Relaxed structures: Ibam Ba2ZnAs2(110) on Pmc21 AlInN2(100) [wurtzite (11-20)]

2 cells of Ba2ZnAs2(110) on 3 of AlInN2(100), with [1-11] along [01-1]; the film is strained by −1.6% and −4.5% in the plane and +3.2% along its normal. The learned potential PET-MAD placed the film on the substrate, for up to three pairs of terminations. DFT then relaxed up to 6 Å on each side of the interface, with the rest of the substrate held and the rest of the film rigid, and the same atoms of each slab alone.

The interface (36 Al, 32 As, 32 Ba, 36 In, 72 N and 16 Zn atoms), relaxed in r2SCAN+rVV10:
224
Lattice="5.3682 5.7621 0 -10.7364 5.7621 0 0 0 57.6" pbc="T T F"
N -3.545 2.096 6.797
N 1.824 2.096 6.797
N -6.229 3.668 6.795
N -0.86 3.668 6.795
N -3.545 7.858 6.797
N -6.229 9.431 6.795
Al 0.074 2.176 7.11
Al -2.609 3.588 7.111
Al 2.759 3.588 7.111
Al -5.294 7.938 7.11
Al 0.074 7.938 7.11
Al -2.609 9.351 7.111
In -5.394 4.79 8.382
In -0.026 4.79 8.382
In -8.078 6.738 8.381
In -2.71 6.738 8.381
In 2.658 6.738 8.381
In -5.394 10.552 8.382
N -0.536 1.093 8.503
N -8.587 4.671 8.504
N -3.219 4.671 8.504
N 2.15 4.671 8.504
N -5.904 6.856 8.503
N -0.536 6.856 8.503
Al 0.015 1.969 10.14
N -3.467 2.084 10.092
N 1.902 2.084 10.092
N -6.149 3.679 10.091
N -0.781 3.679 10.091
Al -2.668 3.794 10.139
Al 2.7 3.794 10.139
Al -5.353 7.731 10.14
Al 0.015 7.731 10.14
N -3.467 7.846 10.092
N -6.149 9.441 10.091
Al -2.668 9.556 10.139
N -0.499 1.093 11.752
N -8.551 4.669 11.752
In -5.364 4.748 11.752
N -3.183 4.669 11.752
In 0.004 4.748 11.752
N 2.185 4.669 11.752
In -8.048 6.776 11.752
In -2.68 6.776 11.752
In 2.688 6.776 11.752
N -5.867 6.855 11.752
N -0.499 6.855 11.752
In -5.364 10.511 11.752
Al 0.011 1.957 13.396
N -3.481 2.109 13.396
N 1.888 2.109 13.396
N -6.165 3.653 13.396
N -0.796 3.653 13.396
Al -2.673 3.805 13.396
Al 2.695 3.805 13.396
Al -5.357 7.719 13.396
Al 0.011 7.719 13.396
N -3.481 7.871 13.396
N -6.165 9.415 13.396
Al -2.673 9.568 13.396
N -0.499 1.093 15.04
N -8.551 4.669 15.04
In -5.364 4.748 15.04
N -3.183 4.669 15.04
In 0.004 4.748 15.04
N 2.185 4.669 15.04
In -8.048 6.776 15.04
In -2.68 6.776 15.04
In 2.688 6.776 15.04
N -5.867 6.855 15.04
N -0.499 6.855 15.04
In -5.364 10.511 15.04
Al 0.011 1.957 16.684
N -3.481 2.109 16.684
N 1.888 2.109 16.684
N -6.165 3.653 16.684
N -0.796 3.653 16.684
Al -2.673 3.805 16.684
Al 2.695 3.805 16.684
Al -5.357 7.719 16.684
Al 0.011 7.719 16.684
N -3.481 7.871 16.684
N -6.165 9.415 16.684
Al -2.673 9.568 16.684
N -0.499 1.093 18.328
N -8.551 4.669 18.328
In -5.364 4.748 18.328
N -3.183 4.669 18.328
In 0.004 4.748 18.328
N 2.185 4.669 18.328
In -8.048 6.776 18.328
In -2.68 6.776 18.328
In 2.688 6.776 18.328
N -5.867 6.855 18.328
N -0.499 6.855 18.328
In -5.364 10.511 18.328
Al 0.011 1.957 19.973
N -3.481 2.109 19.973
N 1.888 2.109 19.973
N -6.165 3.653 19.973
N -0.796 3.653 19.973
Al -2.673 3.805 19.973
Al 2.695 3.805 19.973
Al -5.357 7.719 19.973
Al 0.011 7.719 19.973
N -3.481 7.871 19.973
N -6.165 9.415 19.973
Al -2.673 9.568 19.973
N 2.115 4.696 21.534
In -5.323 10.585 21.507
N -0.556 1.125 21.582
N -8.53 4.626 21.646
In -8.011 6.739 21.561
N -5.848 6.794 21.553
N -0.515 6.894 21.602
N -3.178 4.627 21.673
In -5.38 4.684 21.692
In -0.065 4.766 21.661
In -2.709 6.753 21.662
In 2.63 6.796 21.676
N -6.172 9.377 23.009
Al 2.7 3.76 23.074
Al -0.047 1.99 23.228
N 1.828 2.091 23.175
Al -5.398 7.709 23.176
Al -0.025 7.723 23.272
Al -2.727 9.463 23.341
N -3.489 2.103 23.422
N -0.794 3.707 23.414
Al -2.704 3.834 23.416
N -3.505 7.75 23.401
N -6.19 3.7 23.471
In -8.232 6.475 24.619
In -5.562 10.578 24.57
N 2.425 4.611 24.67
N -0.551 6.719 24.722
N -6.215 7.059 24.697
N -0.491 1.085 24.797
N -3.482 10.275 24.895
N -3.313 4.642 25.048
In 0.309 4.79 24.954
In -5.403 5.167 25.021
In 2.793 6.679 25.028
In -2.607 6.667 25.109
Ba 0.224 8.278 26.625
Ba -7.563 8.671 26.809
As 1.407 5.504 27.503
As -6.349 5.438 27.603
Ba -3.9 9.961 27.62
Ba -1.761 4.026 27.775
As -2.295 7.212 28.323
As 0.592 1.562 28.479
Zn -6.52 3.643 29.298
Zn 0.039 6.55 29.3
Zn 1.412 3.688 29.387
Zn -7.894 6.629 29.353
As -4.129 2.978 29.979
As -6.781 8.875 29.963
Ba 3.315 6.24 30.28
Ba -4.76 6.256 30.306
As -7.79 4.843 31.167
As 0.168 4.874 31.188
Ba 1.604 2.003 32.08
Ba -1.08 7.765 32.08
Ba -2.447 3.738 32.823
Ba -5.131 9.5 32.823
As -1.103 0.873 33.699
As -3.787 6.635 33.699
Ba -6.779 5.291 34.508
Ba 1.274 5.291 34.508
As -4.754 2.673 34.969
As -7.438 8.435 34.969
Zn -2.369 2.032 35.624
Zn -3.735 4.901 35.602
Zn 4.317 4.901 35.602
Zn -5.053 7.794 35.624
As -1.349 4.259 36.255
As -4.033 10.021 36.255
Ba 0.671 1.64 36.715
Ba -2.013 7.402 36.715
As -5.006 6.059 37.524
As 3.046 6.059 37.524
Ba -3.66 3.2 38.402
Ba -6.344 8.962 38.402
Ba -7.712 4.935 39.145
Ba 0.341 4.935 39.145
As 1.685 2.07 40.021
As -0.999 7.832 40.021
Ba -1.306 0.726 40.83
Ba -3.991 6.488 40.83
As -1.966 3.87 41.291
As -4.65 9.632 41.291
Zn 0.419 3.229 41.946
Zn -8.999 6.098 41.924
Zn -0.947 6.098 41.924
Zn -2.265 8.991 41.946
As -6.613 5.456 42.577
As 1.439 5.456 42.577
Ba -4.593 2.837 43.037
Ba -7.277 8.599 43.037
As 0.466 1.494 43.846
As -2.218 7.256 43.846
Ba -0.872 4.397 44.724
Ba -3.556 10.159 44.724
Ba -4.923 6.132 45.467
Ba 3.129 6.132 45.467
As -3.58 3.26 46.31
As -6.264 9.022 46.31
Ba 1.4 1.878 47.221
Ba -1.284 7.64 47.221
As -7.287 5.049 47.628
As 0.765 5.049 47.628
Zn -4.88 4.364 48.179
Zn 3.172 4.364 48.179
Zn -6.27 7.311 48.172
Zn 1.782 7.311 48.172
As -1.227 0.841 48.881
As -3.911 6.603 48.881
Ba -1.914 4.01 49.334
Ba -4.598 9.772 49.334
As -4.824 2.674 50.1
As -7.508 8.436 50.1
Ba -6.124 5.573 50.819
Ba 1.929 5.573 50.819

The strained slab of Ibam Ba2ZnAs2(110) alone (32 As, 32 Ba and 16 Zn atoms), relaxed in r2SCAN+rVV10:
80
Lattice="5.3682 5.7621 0 -10.7364 5.7621 0 0 0 38.4" pbc="T T F"
Ba -7.888 8.325 7.172
Ba 0.166 8.326 7.172
As -6.509 5.46 7.879
As 1.544 5.459 7.879
Ba -1.388 4.111 8.648
Ba -4.074 9.873 8.648
As 0.605 1.515 9.09
As -2.079 7.277 9.089
Zn -6.478 3.753 9.784
Zn 1.575 3.753 9.785
Zn -7.778 6.577 9.794
Zn 0.274 6.577 9.794
As -4.058 3.074 10.351
As -6.742 8.836 10.351
Ba -4.722 6.236 10.74
Ba 3.33 6.236 10.74
As -7.78 4.86 11.665
As 0.273 4.86 11.665
Ba 1.619 1.992 12.506
Ba -1.066 7.754 12.506
Ba -2.433 3.727 13.25
Ba -5.117 9.489 13.25
As -1.089 0.862 14.126
As -3.773 6.624 14.126
Ba -6.765 5.28 14.935
Ba 1.288 5.28 14.935
As -4.74 2.662 15.396
As -7.424 8.424 15.396
Zn -3.721 4.89 16.029
Zn 4.332 4.89 16.029
Zn -2.355 2.021 16.051
Zn -5.039 7.783 16.051
As -1.335 4.248 16.682
As -4.019 10.01 16.682
Ba 0.685 1.629 17.142
Ba -1.999 7.392 17.142
As -4.992 6.048 17.951
As 3.06 6.048 17.951
Ba -3.646 3.19 18.828
Ba -6.33 8.952 18.828
Ba -7.697 4.924 19.572
Ba 0.355 4.924 19.572
As 1.699 2.059 20.448
As -0.985 7.821 20.448
Ba -1.292 0.715 21.257
Ba -3.976 6.477 21.257
As -1.952 3.859 21.718
As -4.636 9.621 21.718
Zn 0.433 3.218 22.373
Zn -8.985 6.087 22.351
Zn -0.933 6.087 22.351
Zn -2.251 8.98 22.373
As -6.599 5.445 23.004
As 1.453 5.445 23.004
Ba -4.579 2.827 23.464
Ba -7.263 8.589 23.464
As 0.48 1.483 24.273
As -2.204 7.245 24.273
Ba -0.858 4.387 25.15
Ba -3.542 10.149 25.15
Ba -4.909 6.121 25.894
Ba 3.143 6.121 25.894
As -3.566 3.249 26.737
As -6.25 9.011 26.737
Ba 1.415 1.867 27.648
Ba -1.27 7.63 27.648
As -7.273 5.039 28.055
As 0.779 5.038 28.055
Zn -4.866 4.353 28.606
Zn 3.186 4.353 28.606
Zn -6.256 7.301 28.599
Zn 1.796 7.301 28.599
As -1.213 0.83 29.308
As -3.897 6.592 29.308
Ba -1.9 3.999 29.761
Ba -4.584 9.761 29.761
As -4.81 2.663 30.527
As -7.494 8.425 30.527
Ba -6.109 5.562 31.246
Ba 1.943 5.562 31.246

The interface (36 Al, 32 As, 32 Ba, 36 In, 72 N and 16 Zn atoms), relaxed in r2SCAN+rVV10:
224
Lattice="5.3682 5.7621 0 -10.7364 5.7621 0 0 0 57.6" pbc="T T F"
N -0.557 1.071 6.626
N -8.611 4.695 6.628
N -3.243 4.695 6.628
N 2.125 4.695 6.628
N -5.925 6.833 6.626
N -0.557 6.833 6.626
In -5.298 4.851 6.665
In 0.07 4.851 6.665
In -7.981 6.677 6.668
In -2.613 6.677 6.668
In 2.756 6.677 6.668
In -5.298 10.613 6.665
Al -0.011 1.951 8.187
N -3.499 2.113 8.171
N 1.87 2.113 8.171
N -6.182 3.653 8.171
N -0.814 3.653 8.171
Al -2.695 3.813 8.187
Al 2.674 3.813 8.187
Al -5.379 7.714 8.187
Al -0.011 7.714 8.187
N -3.499 7.875 8.171
N -6.182 9.415 8.171
Al -2.695 9.576 8.187
N -0.51 1.095 9.854
N -8.561 4.669 9.855
N -3.193 4.669 9.855
N 2.175 4.669 9.855
In -5.377 4.753 9.851
In -0.009 4.753 9.851
In -8.062 6.772 9.85
In -2.693 6.772 9.85
In 2.675 6.772 9.85
N -5.878 6.857 9.854
N -0.51 6.857 9.854
In -5.377 10.515 9.851
Al 0.011 1.957 11.486
N -3.481 2.109 11.486
N 1.888 2.109 11.486
N -6.165 3.653 11.486
N -0.796 3.653 11.486
Al -2.673 3.805 11.486
Al 2.695 3.805 11.486
Al -5.357 7.719 11.486
Al 0.011 7.719 11.486
N -3.481 7.871 11.486
N -6.165 9.415 11.486
Al -2.673 9.568 11.486
N -0.499 1.093 13.13
N -8.551 4.669 13.13
In -5.364 4.748 13.13
N -3.183 4.669 13.13
In 0.004 4.748 13.13
N 2.185 4.669 13.13
In -8.048 6.776 13.13
In -2.68 6.776 13.13
In 2.688 6.776 13.13
N -5.867 6.855 13.13
N -0.499 6.855 13.13
In -5.364 10.511 13.13
Al 0.011 1.957 14.774
N -3.481 2.109 14.774
N 1.888 2.109 14.774
N -6.165 3.653 14.774
N -0.796 3.653 14.774
Al -2.673 3.805 14.774
Al 2.695 3.805 14.774
Al -5.357 7.719 14.774
Al 0.011 7.719 14.774
N -3.481 7.871 14.774
N -6.165 9.415 14.774
Al -2.673 9.568 14.774
N -0.499 1.093 16.418
N -8.551 4.669 16.418
In -5.364 4.748 16.418
N -3.183 4.669 16.418
In 0.004 4.748 16.418
N 2.185 4.669 16.418
In -8.048 6.776 16.418
In -2.68 6.776 16.418
In 2.688 6.776 16.418
N -5.867 6.855 16.418
N -0.499 6.855 16.418
In -5.364 10.511 16.418
Al 0.011 1.957 18.062
N -3.481 2.109 18.062
N 1.888 2.109 18.062
N -6.165 3.653 18.062
N -0.796 3.653 18.062
Al -2.673 3.805 18.062
Al 2.695 3.805 18.062
Al -5.357 7.719 18.062
Al 0.011 7.719 18.062
N -3.481 7.871 18.062
N -6.165 9.415 18.062
Al -2.673 9.568 18.062
N -0.499 1.093 19.706
N -8.551 4.669 19.706
In -5.364 4.748 19.706
N -3.183 4.669 19.706
In 0.004 4.748 19.706
N 2.185 4.669 19.706
In -8.048 6.776 19.706
In -2.68 6.776 19.706
In 2.688 6.776 19.706
N -5.867 6.855 19.706
N -0.499 6.855 19.706
In -5.364 10.511 19.706
Al -2.667 3.784 21.276
Al 2.708 3.79 21.308
Al -5.36 7.729 21.312
Al 0.029 7.716 21.313
Al -2.666 9.561 21.31
Al 0.017 1.958 21.384
N -3.449 2.073 21.396
N 1.903 2.091 21.39
N -6.15 3.658 21.381
N -0.788 3.66 21.372
N -3.475 7.859 21.362
N -6.141 9.444 21.399
N -3.254 4.688 22.868
N 2.176 4.67 22.937
N -5.956 6.842 22.927
N -0.528 6.814 22.922
N -8.542 4.699 22.961
In -2.696 6.734 23.044
N -0.458 1.127 23.11
In 0.012 4.722 23.075
In -5.415 4.784 23.08
In 2.734 6.715 23.102
In -8.15 6.794 23.148
In -5.358 10.563 23.091
Al -2.611 3.547 24.144
Al 2.776 3.636 24.337
Al -5.32 7.892 24.287
Al 0.085 7.875 24.3
Al -2.542 9.35 24.312
N -3.574 7.922 24.572
N -3.542 2.115 24.67
N -6.171 3.624 24.746
N -0.901 3.688 24.651
N -6.207 9.411 24.739
N 1.868 2.182 24.833
Al 0.018 2.077 24.867
Ba -4.625 9.966 26.974
Ba -1.832 4.445 27.066
As -0.546 1.404 27.41
As -3.05 7.252 27.73
Ba 2.486 2.688 27.814
Ba -5.534 2.98 27.83
As -7.515 5.436 28.767
As 0.563 5.428 28.771
Zn -0.363 3.209 29.48
Zn -9.836 6.123 29.456
Zn -3.027 8.968 29.54
Zn -1.714 6.247 29.589
As -5.59 9.622 30.018
As -2.861 3.859 30.096
Ba -4.878 6.452 30.439
Ba 3.141 6.455 30.388
As 0.792 2.022 31.333
As -1.898 7.83 31.501
Ba -8.592 4.918 32.215
Ba -0.539 4.918 32.215
Ba -4.54 3.184 32.959
Ba -7.224 8.946 32.959
As -5.884 6.049 33.834
As 2.168 6.049 33.834
Ba -0.209 1.631 34.644
Ba -2.893 7.393 34.644
As -2.233 4.249 35.104
As -4.918 10.011 35.104
Zn -3.252 2.021 35.737
Zn -5.937 7.783 35.737
Zn -4.618 4.89 35.76
Zn 3.434 4.89 35.76
As 2.414 2.663 36.391
As -0.27 8.425 36.391
Ba -7.658 5.281 36.851
Ba 0.394 5.281 36.851
As -4.665 6.625 37.659
As 3.387 6.625 37.659
Ba -3.328 3.721 38.537
Ba -6.012 9.483 38.537
Ba 0.724 1.986 39.281
Ba -1.96 7.749 39.281
As -8.672 4.852 40.156
As -0.62 4.852 40.156
Ba -5.681 6.196 40.965
Ba 2.372 6.196 40.965
As -5.022 3.052 41.426
As -7.706 8.814 41.426
Zn 0.646 3.693 42.082
Zn -8.725 6.586 42.059
Zn -0.672 6.586 42.059
Zn -2.038 9.455 42.082
As -0.374 1.465 42.713
As -3.058 7.228 42.713
Ba -2.394 4.084 43.173
Ba -5.078 9.846 43.173
As -7.453 5.427 43.981
As 0.599 5.427 43.981
Ba 1.937 2.524 44.859
Ba -0.748 8.286 44.859
Ba -4.748 6.551 45.602
Ba 3.304 6.551 45.602
As -3.407 3.662 46.445
As -6.092 9.424 46.445
Ba -8.388 5.043 47.356
Ba -0.335 5.043 47.356
As 0.3 1.872 47.764
As -2.384 7.634 47.764
Zn -2.107 2.558 48.315
Zn -3.401 5.372 48.307
Zn 4.651 5.372 48.307
Zn -4.791 8.32 48.315
As -5.76 6.081 49.016
As 2.292 6.081 49.016
Ba -5.074 2.912 49.47
Ba -7.758 8.674 49.47
As -2.163 4.248 50.235
As -4.847 10.01 50.235
Ba -0.864 1.349 50.955
Ba -3.548 7.111 50.955
